Relaxed crystal structures

Zn3TeS2 (Imm2), relaxed in r2SCAN:
{"group": "Imm2", "cell": {"a": 11.961, "b": 3.99, "c": 5.604}, "sites": [["Te", "2a", 0, 0, 0], ["S", "4c", 0.3299, 0, 0.0037], ["Zn", "2b", 0, 0.5, 0.2949], ["Zn", "4c", 0.8194, 0, 0.7331]]}
